Relaxed point defects in HgGa2S4 (I-4)

Each is one defect in a periodic cell, named by the atoms that it adds and removes. Nearby atoms may have rearranged, and its site needn't be the most stable one. Unless it was free, the lattice is the bulk crystal's, which may come from another functional.

Zn in place of one Ga atom (Ga15Hg8S32Zn, charge -1), relaxed in r2SCAN+rVV10:
56
Lattice="-11.0811 0 0 0 -11.0811 0 -5.5406 -5.5406 10.2029" pbc="T T T"
Hg -11.037 -11.011 0.019
Ga -8.32 -8.344 0.022
Ga -2.771 -8.275 0.025
Hg -0.068 -5.595 0.016
Ga -8.323 -2.768 0.008
Ga -2.77 -2.779 0.006
S -9.508 -9.619 1.427
S -4.041 -9.591 1.411
S -7.038 -7.039 1.404
S -1.558 -7.018 1.425
S -9.58 -4.056 1.397
S -4.028 -4.057 1.42
S -7.053 -1.493 1.415
S -1.5 -1.495 1.387
Zn -11.072 -8.315 2.55
Ga -11.082 -2.772 2.538
Ga -5.541 -2.772 2.546
Ga -5.544 -8.315 2.56
S -9.822 -12.339 3.698
S -4.277 -12.329 3.69
S -12.368 -9.88 3.689
S -6.814 -9.815 3.725
S -4.28 -6.799 3.716
S -9.798 -6.732 3.686
S -12.344 -4.272 3.711
S -6.812 -4.283 3.698
Hg -13.805 -8.355 5.025
Hg -8.377 -8.257 5.037
Hg -2.769 -13.836 5.076
Ga -11.122 -11.083 5.113
Ga -5.543 -11.082 5.129
Ga -11.051 -5.547 5.118
Ga -5.552 -5.547 5.13
Hg -8.334 -2.774 5.076
S -12.342 -12.379 6.548
S -6.801 -12.374 6.522
S -9.821 -9.809 6.498
S -4.278 -9.801 6.521
S -12.343 -6.825 6.507
S -6.802 -6.829 6.533
S -9.82 -4.252 6.544
S -4.278 -4.26 6.513
Ga -8.318 -11.077 7.637
Ga -13.847 -5.549 7.64
Ga -13.862 -11.088 7.661
Ga -8.305 -5.538 7.663
S -12.577 -15.097 8.765
S -7.051 -15.101 8.811
S -15.121 -12.591 8.816
S -9.593 -12.594 8.775
S -12.585 -9.56 8.794
S -7.042 -9.564 8.781
S -9.588 -7.052 8.802
S -15.127 -7.048 8.792
Hg -11.101 -16.603 10.172
Hg -11.083 -11.087 10.171

Zn in place of one Ga atom (Ga15Hg8S32Zn, charge +1), loosely relaxed in r2SCAN+rVV10:
56
Lattice="-11.0811 0 0 0 -11.0811 0 -5.5406 -5.5406 10.2029" pbc="T T T"
Hg -5.497 -11.067 0.042
Hg -5.596 -5.539 0.024
Ga -8.239 -2.77 0.071
Ga -2.841 -2.778 0.065
S -10.331 -9.032 1.063
S -0.763 -7.572 1.07
S -7.115 -7.043 1.447
S -3.95 -9.581 1.456
S -9.522 -4.057 1.462
S -4.044 -4.087 1.464
S -7.013 -1.48 1.467
S -1.547 -1.506 1.458
Ga -5.533 -8.308 2.534
Ga -11.076 -2.78 2.571
Ga -5.526 -2.78 2.612
Zn -11.034 -8.343 3.309
S -9.816 -12.309 3.678
S -4.248 -12.334 3.728
S -6.807 -9.834 3.661
S -4.266 -6.774 3.662
S -12.346 -4.313 3.687
S -6.824 -4.278 3.738
S -12.447 -9.943 3.831
S -9.702 -6.672 3.825
Hg -8.347 -13.84 5.097
Ga -5.543 -11.08 5.123
Hg -8.282 -8.357 5.103
Hg -2.792 -8.258 5.098
Ga -5.543 -5.551 5.13
Hg -13.828 -2.78 5.096
Ga -11.093 -11.154 5.184
Ga -11.066 -5.481 5.183
S -6.794 -12.371 6.529
S -9.811 -9.837 6.54
S -4.294 -9.767 6.514
S -6.777 -6.866 6.531
S -12.336 -6.799 6.548
S -4.279 -4.263 6.528
S -12.289 -12.446 6.605
S -9.866 -4.188 6.602
Ga -13.778 -11.014 7.562
Ga -8.384 -5.618 7.569
Ga -8.292 -11.1 7.665
Ga -13.859 -5.53 7.663
S -7.06 -15.198 8.647
S -15.112 -12.498 8.645
S -12.538 -9.537 8.797
S -7.094 -9.514 8.808
S -15.063 -7.094 8.825
S -9.635 -7.077 8.812
S -12.674 -15.133 8.939
S -9.493 -12.564 8.937
Hg -16.432 -10.814 9.956
Hg -5.751 -5.808 9.952
Ga -13.937 -13.697 10.146
Ga -8.226 -13.99 10.151

Zn in place of one Ga atom (Ga15Hg8S32Zn, atomic moments summing to 0.7 μB), relaxed in r2SCAN+rVV10:
56
Lattice="-11.0811 0 0 0 -11.0811 0 -5.5406 -5.5406 10.2029" pbc="T T T"
Ga -8.313 -8.325 0.025
Ga -8.313 -2.772 0.018
Ga -2.78 -2.764 0.012
S -9.519 -9.62 1.41
S -4.021 -9.581 1.416
S -7.047 -7.029 1.433
S -1.566 -6.992 1.383
S -9.582 -4.072 1.409
S -4.026 -4.053 1.427
S -7.053 -1.488 1.422
S -1.504 -1.48 1.397
Zn -11.079 -8.286 2.458
Ga -11.086 -2.77 2.535
Ga -5.526 -8.303 2.565
Ga -5.538 -2.765 2.552
S -9.821 -12.331 3.685
S -4.268 -12.32 3.698
S -12.354 -9.812 3.689
S -6.806 -9.81 3.716
S -9.823 -6.778 3.711
S -4.256 -6.793 3.72
S -12.357 -4.271 3.698
S -6.808 -4.276 3.711
Hg -8.343 -8.273 5.05
Ga -11.116 -11.079 5.094
Ga -5.542 -11.073 5.13
Hg -13.819 -8.344 5.082
Ga -11.058 -5.512 5.114
Ga -5.538 -5.542 5.134
Hg -8.326 -2.756 5.071
Hg -2.775 -2.763 5.08
S -12.342 -12.365 6.532
S -6.803 -12.363 6.529
S -9.83 -9.796 6.49
S -4.285 -9.793 6.54
S -12.324 -6.817 6.51
S -6.798 -6.83 6.532
S -4.272 -4.255 6.528
S -9.821 -4.235 6.539
Ga -8.334 -11.077 7.634
Ga -13.851 -11.078 7.664
Ga -13.83 -5.537 7.652
Ga -8.305 -5.532 7.65
S -12.562 -15.083 8.782
S -7.043 -15.099 8.798
S -15.121 -12.586 8.812
S -9.62 -12.592 8.765
S -12.569 -9.561 8.805
S -7.064 -9.56 8.784
S -15.112 -7.049 8.793
S -9.592 -7.042 8.799
Hg -16.583 -16.574 10.199
Hg -11.091 -16.606 10.186
Ga -8.32 -13.816 10.198
Hg -11.08 -11.089 10.194
Hg -5.585 -11.099 10.178
